Relaxed point defects in Ba4SrHf5O15 (R-3m)

Each is one defect in a periodic cell, named by the atoms that it adds and removes. Nearby atoms may have rearranged, and its site needn't be the most stable one. Unless it was free, the lattice is the bulk crystal's, which may come from another functional.

Hf in place of one Sr atom (Ba12Hf16O45Sr2, charge +2), loosely relaxed in r2SCAN:
75
Lattice="-8.8381 -5.1027 0 -8.8381 5.1027 0 -2.946 -1.7009 -12.0203" pbc="T T T"
O -13.349 -3.976 -11.987
O -7.352 -4.047 -11.913
O -13.151 1.062 -11.94
O -10.573 1.45 -11.887
Hf -12.136 2.88 -11.3
Hf -17.706 -0.037 -10.896
Hf -5.898 0.004 -10.865
Hf -11.787 -0.121 -10.83
O -19.389 -1.177 -10.112
O -13.289 -0.962 -9.786
O -7.314 -1.04 -9.753
O -4.285 -0.966 -9.807
O -10.247 -0.787 -9.715
O -12.034 1.718 -9.655
O -14.764 -3.509 -9.575
Ba -11.794 -3.445 -9.645
O -16.27 -0.881 -9.599
Ba -8.796 1.681 -9.634
O -8.966 -3.519 -9.547
Ba -14.866 1.606 -9.525
Hf -14.745 -1.734 -8.427
Hf -8.83 -1.729 -8.443
Hf -2.95 -1.692 -8.31
O -11.73 -5.06 -7.316
O -13.24 -2.548 -7.252
O -8.799 0.009 -7.273
O -10.261 2.557 -7.326
O -16.172 -2.555 -7.207
O -10.328 -2.479 -7.229
O -7.353 -2.541 -7.222
O -4.398 -2.495 -7.192
O -14.674 0.004 -7.244
Ba -11.789 -0.024 -7.171
Ba -5.926 0.006 -7.179
Ba -17.622 0.027 -7.145
Hf -11.77 -3.364 -6.003
Hf -5.89 -3.393 -5.978
Hf -8.818 1.704 -6.013
O -8.813 3.421 -4.866
O -10.308 -4.254 -4.845
O -7.375 -4.22 -4.831
Ba -14.73 -1.684 -4.81
O -11.762 -1.671 -4.821
Ba -8.835 -1.704 -4.803
O -5.834 -1.686 -4.783
Ba -2.929 -1.675 -4.765
O -7.361 0.843 -4.81
O -13.256 0.871 -4.776
O -10.34 0.902 -4.828
O -4.417 0.879 -4.795
Hf -8.847 -5.108 -3.569
Hf -11.782 -0.003 -3.579
Hf -5.902 0.021 -3.56
O -16.122 -0.815 -2.495
Ba -8.846 1.718 -2.451
O -10.329 4.138 -2.531
Ba -11.764 -3.392 -2.416
O -8.901 -3.39 -2.414
Ba -5.921 -3.399 -2.411
O -13.212 -0.946 -2.395
O -7.34 -0.91 -2.432
O -10.284 -0.788 -2.405
O -4.398 -0.732 -2.261
O -6.042 1.67 -2.275
O -11.813 1.658 -2.244
Hf -8.846 -1.734 -1.221
Hf -2.919 -1.682 -1.203
Hf -14.769 -1.646 -1.199
Sr -11.833 -0.08 -0.082
Sr -5.945 -0.135 -0.077
O -14.388 0.075 -0.11
O -8.654 0.133 -0.142
O -7.305 -2.434 -0.028
O -2.311 0.042 -0.039
O -4.499 2.397 -0.005

Hf in place of one Sr atom (Ba12Hf16O45Sr2, charge +1, atomic moments summing to 0.6 μB), loosely relaxed in r2SCAN:
75
Lattice="-8.8381 -5.1027 0 -8.8381 5.1027 0 -2.946 -1.7009 -12.0203" pbc="T T T"
O -7.354 -4.072 -11.95
O -13.375 -3.989 -12.017
O -7.437 0.726 -12.015
O -13.181 1.019 -11.996
O -10.46 1.138 -11.969
Hf -12.418 2.886 -11.411
Hf -17.703 -0.029 -10.856
Hf -5.925 0.05 -10.863
Hf -11.734 -0.105 -10.84
O -4.215 -0.924 -9.899
O -7.269 -0.962 -9.669
O -16.155 -0.855 -9.662
O -13.235 -0.899 -9.698
O -10.231 -0.817 -9.703
O -11.847 1.774 -9.725
O -14.733 -3.475 -9.584
Ba -11.764 -3.441 -9.64
O -8.858 -3.432 -9.59
O -19.104 -0.919 -9.638
Ba -8.837 1.717 -9.631
Ba -14.845 1.605 -9.538
Hf -14.726 -1.717 -8.433
Hf -8.817 -1.714 -8.433
Hf -11.743 3.416 -8.352
O -11.82 -5.08 -7.273
O -4.434 -2.519 -7.262
O -8.818 0.015 -7.257
O -16.204 -2.541 -7.236
O -13.248 -2.54 -7.226
O -10.325 -2.516 -7.243
O -7.363 -2.54 -7.202
Ba -17.646 0.01 -7.192
O -14.698 0.002 -7.231
Ba -11.781 -0.019 -7.183
Ba -5.913 0.011 -7.174
O -10.33 2.523 -7.233
Hf -11.78 -3.385 -6.008
Hf -5.889 -3.395 -5.985
Hf -8.829 1.704 -6.006
O -10.309 -4.276 -4.861
O -8.817 3.419 -4.859
O -7.369 -4.226 -4.826
Ba -14.741 -1.688 -4.805
O -11.753 -1.686 -4.821
Ba -8.836 -1.71 -4.799
O -5.834 -1.691 -4.792
Ba -2.936 -1.689 -4.804
O -7.358 0.841 -4.824
O -13.243 0.859 -4.8
O -10.321 0.886 -4.802
O -4.415 0.879 -4.784
Hf -17.688 -0.009 -3.568
Hf -11.783 -0.02 -3.579
Hf -5.911 0.015 -3.574
O -8.897 -3.351 -2.482
O -16.117 -0.838 -2.523
O -10.342 4.156 -2.513
Ba -11.792 -3.391 -2.412
Ba -5.95 -3.431 -2.401
O -13.207 -0.931 -2.386
O -7.345 -0.891 -2.415
O -10.281 -0.787 -2.401
Ba -8.838 1.698 -2.421
O -4.426 -0.765 -2.304
O -11.835 1.65 -2.285
O -5.987 1.674 -2.321
Hf -14.804 -1.666 -1.19
Hf -8.855 -1.75 -1.21
Hf -2.987 -1.721 -1.247
Sr -11.856 -0.067 -0.081
Sr -5.965 -0.135 -0.07
O -14.449 0.045 -0.057
O -2.524 0.036 -0.062
O -8.705 0.081 -0.1
O -7.3 -2.419 0
